Relaxed structures: Fm-3m Pd(111) on R-3 ZnSnF6(01-12)

4 cells of Pd(111) on 1 of ZnSnF6(01-12), with [1-21] along [2-1-10]; the film is strained by +4.8% and −0.5% in the plane and −1.8% along its normal. The learned potential PET-MAD placed the film on the substrate, for up to three pairs of terminations. DFT then relaxed up to 6 Å on each side of the interface, with the rest of the substrate held and the rest of the film rigid, and the same atoms of each slab alone.

The interface (30 F, 24 Pd, 5 Sn and 5 Zn atoms), relaxed in r2SCAN+rVV10:
64
Lattice="5 0 0 0 5.4848 0 0 0 44.8" pbc="T T F"
F 3.209 4.758 6.776
F 1.49 2.898 8.028
F 0.847 0.159 8.085
Sn 2.477 4.571 8.52
Zn 0.012 1.805 8.72
F 3.369 0.788 9.114
F 4.037 3.456 9.102
F 1.826 4.374 10.393
F 0.788 1.616 10.536
F 3.407 2.421 11.774
F 4.126 5.192 11.769
Sn 0 1.39 12.325
Zn 2.5 4.132 12.325
F 1.609 0.372 12.867
F 0.87 3.082 12.872
F 4.261 1.165 14.148
F 3.239 3.894 14.184
F 1.63 1.977 15.46
F 0.891 4.687 15.466
Zn 0 0.927 16.007
Sn 2.5 3.669 16.007
F 4.109 2.651 16.549
F 3.37 5.361 16.554
F 1.761 3.444 17.83
F 0.739 0.689 17.866
F 3.391 1.481 19.147
F 4.13 4.256 19.142
Sn 4.998 0.461 19.678
Zn 2.503 3.202 19.696
F 0.878 2.137 20.241
F 1.595 4.917 20.224
F 4.249 0.227 21.492
F 3.254 2.95 21.565
F 1.662 0.99 22.835
F 0.969 3.803 22.883
Zn 0.015 5.464 23.327
Sn 2.553 2.695 23.395
F 4.162 1.64 23.939
F 3.503 4.359 23.992
F 1.724 2.426 25.122
Pd 0.848 0.774 27.104
Pd 3.411 2.153 27.146
Pd 0.833 3.56 27.128
Pd 3.346 4.905 27.096
Pd 2.436 0.769 29.311
Pd 4.944 2.14 29.323
Pd 2.439 3.514 29.313
Pd 4.939 4.884 29.298
Pd 4.037 0.757 31.481
Pd 1.539 2.132 31.482
Pd 4.037 3.506 31.484
Pd 1.533 4.875 31.483
Pd 0.65 0.759 33.661
Pd 3.15 2.13 33.661
Pd 0.65 3.501 33.661
Pd 3.15 4.872 33.661
Pd 2.257 0.76 35.833
Pd 4.758 2.132 35.833
Pd 2.257 3.503 35.833
Pd 4.758 4.874 35.833
Pd 3.859 0.761 38.037
Pd 1.359 2.132 38.037
Pd 3.859 3.504 38.037
Pd 1.359 4.875 38.037

The slab of R-3 ZnSnF6(01-12) alone (30 F, 5 Sn and 5 Zn atoms), relaxed in r2SCAN+rVV10:
40
Lattice="5 0 0 0 5.4848 0 0 0 32" pbc="T T F"
F 3.209 4.758 6.758
F 1.49 2.898 8.01
F 0.847 0.159 8.067
Sn 2.477 4.571 8.502
Zn 0.012 1.805 8.702
F 3.369 0.788 9.096
F 4.037 3.456 9.084
F 1.826 4.374 10.375
F 0.788 1.616 10.517
F 3.407 2.421 11.756
F 4.126 5.192 11.751
Sn 0 1.39 12.307
Zn 2.5 4.132 12.307
F 1.609 0.372 12.848
F 0.87 3.082 12.854
F 4.261 1.165 14.129
F 3.239 3.894 14.166
F 1.63 1.977 15.442
F 0.891 4.687 15.447
Zn 0 0.927 15.989
Sn 2.5 3.669 15.989
F 4.109 2.651 16.53
F 3.37 5.361 16.536
F 0.739 0.689 17.848
F 1.761 3.444 17.811
F 3.391 1.481 19.129
F 4.13 4.256 19.124
Sn 4.999 0.462 19.648
Zn 2.51 3.2 19.714
F 0.872 2.137 20.219
F 1.587 4.918 20.213
F 4.213 0.238 21.439
F 3.184 2.966 21.62
F 1.636 1.068 22.897
F 0.977 3.873 22.905
Zn 4.983 0.042 23.244
Sn 2.53 2.761 23.492
F 4.157 1.688 23.906
F 3.524 4.428 23.965
F 1.8 2.583 25.23

The strained slab of Fm-3m Pd(111) alone (24 Pd atoms), relaxed in r2SCAN+rVV10:
24
Lattice="5 0 0 0 5.4848 0 0 0 24" pbc="T T F"
Pd 0.865 0.771 6.53
Pd 3.365 2.142 6.53
Pd 0.866 3.512 6.53
Pd 3.362 4.884 6.53
Pd 2.459 0.765 8.736
Pd 4.959 2.136 8.736
Pd 2.458 3.507 8.736
Pd 4.958 4.878 8.736
Pd 4.066 0.759 10.913
Pd 1.567 2.131 10.914
Pd 4.065 3.502 10.913
Pd 1.565 4.873 10.914
Pd 0.68 0.756 13.094
Pd 3.18 2.127 13.094
Pd 0.68 3.498 13.094
Pd 3.18 4.87 13.094
Pd 2.287 0.758 15.266
Pd 4.787 2.129 15.266
Pd 2.287 3.5 15.266
Pd 4.787 4.871 15.266
Pd 3.889 0.759 17.47
Pd 1.389 2.13 17.47
Pd 3.889 3.501 17.47
Pd 1.389 4.872 17.47
